Relaxed surfaces of LiTi3O6 (C2/m)

Miller indices refer to the conventional cell with roughly a = 10.1 Å, b = 3.9 Å, c = 11.8 Å, beta = 112.8°. A slab's termination, or an adsorbate's site, needn't be the most stable one. Unless it was free, the lattice is the bulk crystal's, which may come from another functional.

A (10-3) slab (12 Li, 72 O and 36 Ti atoms, net moment 5.1 μB), relaxed in r2SCAN:
120
Lattice="3.8069 0 0 0 27.4819 0 0 0 24.9884" pbc="T T F"
O 1.903 5.965 7.285
Li 1.903 12.136 7.29
O 1.903 15.072 7.255
O 0 16.745 7.277
O 0 26.216 7.253
Li 0 1.726 7.403
O 1.903 18.95 7.422
O 1.903 24.507 7.435
O 1.903 0.928 7.533
O 0 7.642 7.526
O 0 12.902 7.465
O 0 22.363 7.468
O 0 3.707 7.632
O 1.903 9.835 7.614
Ti 0 14.756 7.614
Ti 1.903 17.127 7.642
Ti 0 24.159 7.615
Ti 0 5.525 7.701
Ti 1.903 7.988 7.7
Ti 1.903 26.592 7.674
Ti 1.903 19.496 9.153
Ti 0 21.842 9.242
O 1.903 12.201 9.31
O 1.903 21.503 9.331
O 0 14.583 9.414
O 1.903 17.486 9.401
O 0 19.861 9.388
O 0 1.442 9.475
O 0 5.543 9.545
O 1.903 8.161 9.548
Ti 1.903 10.231 9.466
Ti 0 12.546 9.529
O 0 23.894 9.456
O 1.903 26.483 9.516
Ti 1.903 1.027 9.642
Ti 0 3.511 9.574
Li 0 7.581 9.632
O 0 10.572 9.59
Li 1.903 24.471 9.579
O 1.903 3.174 9.724
Ti 0 14.969 11.339
O 1.903 19.244 11.327
O 0 12.99 11.368
O 1.903 15.256 11.399
O 0 16.947 11.354
Li 0 19.914 11.357
O 0 22.033 11.382
O 0 7.631 11.542
O 1.903 9.89 11.462
Ti 1.903 17.352 11.459
O 1.903 24.366 11.466
Ti 1.903 26.514 11.534
O 1.903 1.045 11.618
Li 1.903 3.026 11.625
Ti 0 5.579 11.629
O 1.903 5.943 11.601
O 0 3.614 11.672
Ti 0 23.964 11.668
O 0 26.111 11.673
Ti 1.903 7.94 11.755
Ti 1.903 10.416 13.233
O 0 14.742 13.317
O 0 19.727 13.316
Ti 0 21.874 13.321
O 0 10.725 13.446
O 1.903 12.413 13.387
Ti 0 12.777 13.359
Li 1.903 15.33 13.364
O 1.903 17.311 13.37
Ti 1.903 1.004 13.53
O 1.903 8.466 13.527
Ti 1.903 19.324 13.454
O 1.903 21.472 13.522
O 0 1.409 13.634
O 1.903 3.1 13.589
Ti 0 3.387 13.649
O 0 5.366 13.621
O 0 23.805 13.606
Li 0 25.924 13.632
O 1.903 26.594 13.661
O 1.903 15.182 15.265
Ti 1.903 17.329 15.347
O 0 7.784 15.399
O 1.903 10.195 15.44
Li 0 10.775 15.356
O 0 12.813 15.444
Ti 0 14.845 15.415
Li 1.903 21.367 15.409
Ti 0 5.81 15.46
Ti 1.903 8.125 15.523
O 0 16.914 15.513
O 1.903 19.355 15.472
O 0 21.944 15.532
O 1.903 0.87 15.587
O 0 3.773 15.575
O 0 25.977 15.601
O 1.903 6.155 15.678
Ti 0 23.996 15.747
O 1.903 24.335 15.658
Ti 1.903 26.342 15.835
Ti 1.903 1.229 17.346
Ti 1.903 10.368 17.288
Ti 0 12.831 17.288
Ti 1.903 19.246 17.314
Ti 0 3.6 17.375
O 1.903 8.521 17.375
O 0 14.649 17.357
Ti 0 21.679 17.373
O 0 5.454 17.524
O 0 10.714 17.462
O 1.903 17.428 17.455
O 0 23.475 17.52
Li 0 16.63 17.586
O 1.903 21.331 17.553
O 1.903 26.888 17.567
O 0 1.611 17.711
O 1.903 3.284 17.733
Li 1.903 6.22 17.698
O 1.903 12.391 17.704
O 0 19.622 17.736

A (10-3) slab (12 Li, 72 O and 36 Ti atoms, net moment 5.2 μB), relaxed in r2SCAN:
120
Lattice="3.8069 0 0 0 27.4819 0 0 0 26.8041" pbc="T T F"
O 0 1.383 7.163
O 1.903 3.052 7.192
O 1.903 21.578 7.21
Li 0 25.86 7.185
O 0 5.254 7.335
O 0 23.878 7.327
Ti 0 22.09 7.407
O 1.903 26.689 7.389
Ti 1.903 1.063 7.526
Ti 0 3.422 7.563
Ti 0 5.798 9.062
O 0 7.828 9.109
Li 1.903 20.879 9.117
O 1.903 15.124 9.249
O 0 25.988 9.245
O 1.903 0.878 9.319
O 0 3.779 9.318
O 1.903 6.13 9.321
Li 0 10.86 9.288
O 0 21.874 9.296
Ti 0 23.928 9.313
O 1.903 10.023 9.411
O 1.903 24.336 9.394
Ti 1.903 26.295 9.386
O 0 12.849 9.546
O 0 16.794 9.548
Ti 1.903 8.205 9.553
O 1.903 18.974 9.635
Ti 0 14.67 9.653
Ti 1.903 17.151 9.708
Ti 1.903 1.227 11.238
O 1.903 21.319 11.227
O 1.903 26.746 11.248
O 0 1.53 11.31
O 1.903 3.222 11.278
O 0 5.514 11.271
Li 1.903 6.055 11.322
O 0 23.679 11.306
Ti 0 3.62 11.385
O 1.903 8.112 11.378
O 0 10.555 11.354
Ti 0 21.729 11.418
Ti 1.903 10.132 11.526
Ti 0 12.626 11.483
O 0 14.659 11.498
O 1.903 12.281 11.633
Li 0 16.702 11.611
O 1.903 17.301 11.565
Ti 1.903 19.381 11.555
O 0 19.708 11.621
Ti 0 24.113 13.095
O 1.903 0.976 13.216
Ti 1.903 26.495 13.225
Li 0 1.578 13.272
O 0 3.559 13.3
O 1.903 5.951 13.292
O 0 22.166 13.292
O 1.903 24.438 13.283
O 0 26.119 13.258
Ti 0 5.572 13.413
Ti 1.903 8.117 13.391
O 0 7.738 13.512
O 1.903 10.13 13.504
Li 1.903 12.111 13.532
O 1.903 15.052 13.546
O 0 16.733 13.521
O 1.903 19.005 13.512
O 0 12.713 13.588
Ti 0 14.675 13.58
Ti 1.903 17.058 13.709
O 0 1.408 15.171
O 1.903 21.462 15.184
Ti 0 21.79 15.249
O 0 23.87 15.239
Li 1.903 24.469 15.193
Ti 1.903 1.063 15.321
Ti 0 3.557 15.278
O 1.903 26.512 15.306
O 0 5.577 15.426
Ti 1.903 10.069 15.419
Ti 1.903 19.442 15.386
O 1.903 3.134 15.451
Li 0 7.634 15.482
O 1.903 8.175 15.533
O 0 10.467 15.526
O 1.903 12.158 15.494
O 1.903 17.492 15.498
Ti 0 12.462 15.566
O 0 14.425 15.556
O 0 19.852 15.577
Ti 0 24.02 17.096
O 0 22.196 17.169
Ti 1.903 26.501 17.151
O 1.903 0.84 17.258
Ti 0 5.484 17.251
O 1.903 24.377 17.256
O 0 3.666 17.393
Ti 0 14.875 17.418
O 0 16.835 17.41
Li 1.903 2.829 17.516
O 0 7.559 17.483
O 1.903 9.91 17.486
O 0 12.811 17.486
Ti 1.903 17.243 17.491
O 1.903 19.297 17.508
O 1.903 15.183 17.56
O 0 26.047 17.555
O 1.903 5.861 17.695
Ti 1.903 7.89 17.743
Li 0 20.292 17.687
Ti 1.903 10.267 19.241
Ti 0 12.626 19.278
O 0 14.482 19.415
Ti 1.903 19.081 19.397
O 1.903 8.435 19.47
O 1.903 17.292 19.477
O 0 10.637 19.612
O 1.903 12.306 19.641
Li 1.903 15.311 19.619
O 0 19.593 19.594

A (10-2) slab (8 Li, 48 O and 24 Ti atoms, net moment 4.1 μB), relaxed in r2SCAN with the first 32 atoms held:
80
Lattice="3.8069 0 0 0 18.785 0 0 0 26.7002" pbc="T T F"
Ti 0 5.689 11.209
O 1.903 6.072 11.158
O 0 14.965 11.156
O 0 3.82 11.641
O 1.903 12.713 11.639
Ti 0 13.096 11.588
Li 1.903 3.187 11.754
Ti 1.903 10.738 11.969
O 0 11.108 12.057
O 1.903 1.153 12.207
O 1.903 8.851 12.527
Ti 1.903 17.986 12.528
O 0 17.621 12.762
O 1.903 15.914 12.955
O 0 5.899 13.19
Ti 0 15.55 13.189
O 0 13.598 13.51
O 1.903 3.643 13.66
Ti 0 4.012 13.748
Li 0 11.563 13.963
Ti 1.903 1.654 14.129
O 0 2.038 14.078
O 1.903 10.93 14.076
Ti 1.903 9.061 14.508
O 0 8.678 14.559
O 1.903 18.571 14.561
Li 0 17.938 14.674
Ti 0 6.704 14.889
O 1.903 7.073 14.977
O 0 15.903 15.127
O 0 4.817 15.447
Ti 0 13.951 15.448
O 0 13.777 7.314
O 1.903 11.606 7.671
O 0 9.969 8.004
Ti 0 12.035 7.952
Li 0 0.283 8.078
O 1.903 0.07 8.191
Ti 1.903 9.721 8.419
O 0 16.739 8.454
Li 0 7.046 8.711
O 1.903 7.895 8.702
Ti 1.903 17.116 8.833
Ti 0 14.699 8.862
O 1.903 15.087 9.075
O 0 4.99 9.382
O 0 12.81 9.593
O 1.903 2.805 9.803
Ti 0 3.223 9.816
O 0 1.082 9.914
Ti 1.903 0.708 10.247
O 1.903 9.97 10.231
O 1.903 17.486 10.617
O 0 7.631 10.677
Ti 1.903 7.996 10.8
Li 1.903 15.462 11.052
O 1.903 13.606 15.705
O 0 11.89 15.836
O 1.903 1.885 16.109
Ti 1.903 11.557 16.097
O 1.903 9.567 16.474
O 0 18.354 16.607
Li 1.903 7.519 16.837
Ti 1.903 18.738 16.795
Ti 0 16.311 16.942
O 0 6.976 16.98
O 1.903 16.766 17.25
O 1.903 4.632 17.494
O 0 14.577 17.465
Ti 0 4.933 17.586
Ti 1.903 2.604 17.743
Li 1.903 13.772 17.801
O 0 3.04 18.035
O 1.903 11.818 18.004
Ti 1.903 9.99 18.295
O 1.903 0.869 18.361
Ti 0 7.563 18.748
O 1.903 7.944 18.828
O 0 9.648 18.77
O 0 5.818 19.22

A (001) slab (2 Li, 12 O and 6 Ti atoms, net moment 1.9 μB), relaxed in r2SCAN with the first 7 atoms held:
20
Lattice="3.8069 0 0 1.9035 4.9804 0 0 0 24.8871" pbc="T T F"
Li 3.807 2.65 10.837
O 1.903 3.229 11.117
Ti 3.807 0.016 11.863
O 1.903 0.357 12.046
O 3.807 1.902 12.648
Ti 1.903 2.149 12.936
O 1.903 4.005 13.59
O 1.903 4.861 7.519
O 1.903 1.996 8.111
Ti 3.807 1.501 8.317
Ti 1.903 3.76 8.971
O 3.807 3.402 9.097
O 3.807 0.663 9.934
O 1.903 1.518 14.722
Ti 1.903 3.395 15.472
O 3.807 3.579 15.897
Ti 1.903 0.605 16.284
O 3.807 0.243 16.514
O 1.903 2.116 17.316
Li 3.807 2.277 17.424

A (10-1) slab (6 Li, 36 O and 18 Ti atoms, net moment 1.5 μB), relaxed in r2SCAN:
60
Lattice="3.8069 0 0 0 12.2037 0 0 0 30.2524" pbc="T T F"
Li 0 6.827 7.557
O 1.903 6.473 7.8
O 0 4.687 9.039
O 0 8.111 8.965
Ti 1.903 5.227 9.157
Ti 1.903 7.928 9.367
O 0 1.61 9.47
Ti 0 3.155 10.379
O 1.903 3.57 10.38
O 1.903 6.359 10.594
O 1.903 9.283 10.767
Ti 0 0.415 10.896
O 1.903 12.179 10.852
O 0 1.866 11.937
Li 1.903 4.808 11.932
Ti 1.903 7.74 12.033
O 0 10.937 11.99
Ti 1.903 10.584 12.088
O 0 4.41 12.271
O 0 7.519 12.392
O 1.903 6.099 13.414
O 1.903 9.238 13.49
Ti 0 3.03 13.583
Ti 0 5.926 13.738
O 1.903 2.701 13.77
Li 0 8.787 13.861
O 1.903 11.815 13.879
O 0 1.487 14.915
Ti 1.903 1.087 15.004
O 0 4.373 14.981
Ti 1.903 10.448 15.248
O 0 7.161 15.271
O 0 10.048 15.337
Li 0 2.747 16.392
O 1.903 11.923 16.373
Ti 0 5.609 16.515
O 1.903 8.834 16.483
Ti 0 8.504 16.67
O 1.903 2.297 16.763
O 1.903 5.436 16.839
O 0 4.015 17.861
O 0 7.125 17.981
Ti 1.903 0.951 18.165
Ti 1.903 3.795 18.22
O 0 0.598 18.262
Li 1.903 6.727 18.321
O 0 9.669 18.315
Ti 0 11.12 19.357
O 1.903 11.559 19.4
O 1.903 2.252 19.485
O 1.903 5.176 19.658
O 1.903 7.965 19.873
Ti 0 8.38 19.873
O 0 9.925 20.782
Ti 1.903 3.607 20.886
Ti 1.903 6.308 21.095
O 0 6.848 21.214
O 0 3.424 21.287
O 1.903 5.062 22.453
Li 0 4.708 22.696

A (110) slab (6 Li, 36 O and 18 Ti atoms, net moment 2.9 μB), relaxed in r2SCAN:
60
Lattice="5.3318 0 0 0.9379 11.1406 0 0 0 24.1754" pbc="T T F"
Li 3.525 8.956 7.343
O 0.301 3.411 7.379
O 4.25 7.175 7.417
O 2.816 10.714 7.457
O 1.501 5.998 8.13
O 5.312 9.656 8.087
O 2.82 2.257 8.244
Ti 1.75 4.023 8.253
Ti 5.776 7.65 8.341
Ti 3.365 0.291 8.374
O 3.592 4.705 8.742
Ti 4.519 2.96 8.824
O 2.214 8.391 8.808
O 5.164 1.049 8.857
Ti 3.205 6.539 8.885
Ti 1.596 10.397 8.869
Li 1.488 1.735 9.825
O 0.916 3.615 9.8
O 4.924 7.295 9.849
O 2.437 0.024 9.887
O 4.094 2.804 10.844
O 2.736 6.5 10.839
O 1.226 10.109 10.819
Li 2.054 8.354 10.87
O 3.744 9.022 11.701
O 1.362 1.714 11.769
Ti 0.362 3.562 11.751
O 5.385 5.41 11.819
Ti 4.442 7.205 11.81
Ti 3.011 10.842 11.835
Ti 5.451 9.831 12.34
Ti 3.082 2.327 12.366
O 2.139 4.123 12.356
Ti 1.83 5.971 12.424
O 0.83 7.819 12.406
O 3.78 0.511 12.474
Li 0.138 1.178 13.305
O 4.788 3.033 13.337
O 3.43 6.729 13.331
O 1.904 10.564 13.356
O 2.6 2.237 14.327
O 5.087 9.509 14.289
O 1.277 5.918 14.375
Li 0.704 7.798 14.35
Ti 4.319 2.994 15.291
O 2.36 8.483 15.319
Ti 1.534 10.276 15.306
O 5.31 1.142 15.367
O 3.932 4.828 15.433
Ti 3.005 6.573 15.351
Ti 1.748 1.883 15.834
Ti 4.159 9.242 15.802
Ti 5.774 5.51 15.922
O 4.704 7.276 15.931
O 0.691 3.535 16.045
O 3.15 11.017 16.089
O 5.646 9.959 16.718
Li 3.999 0.577 16.832
O 3.274 2.358 16.759
O 1.891 6.121 16.796
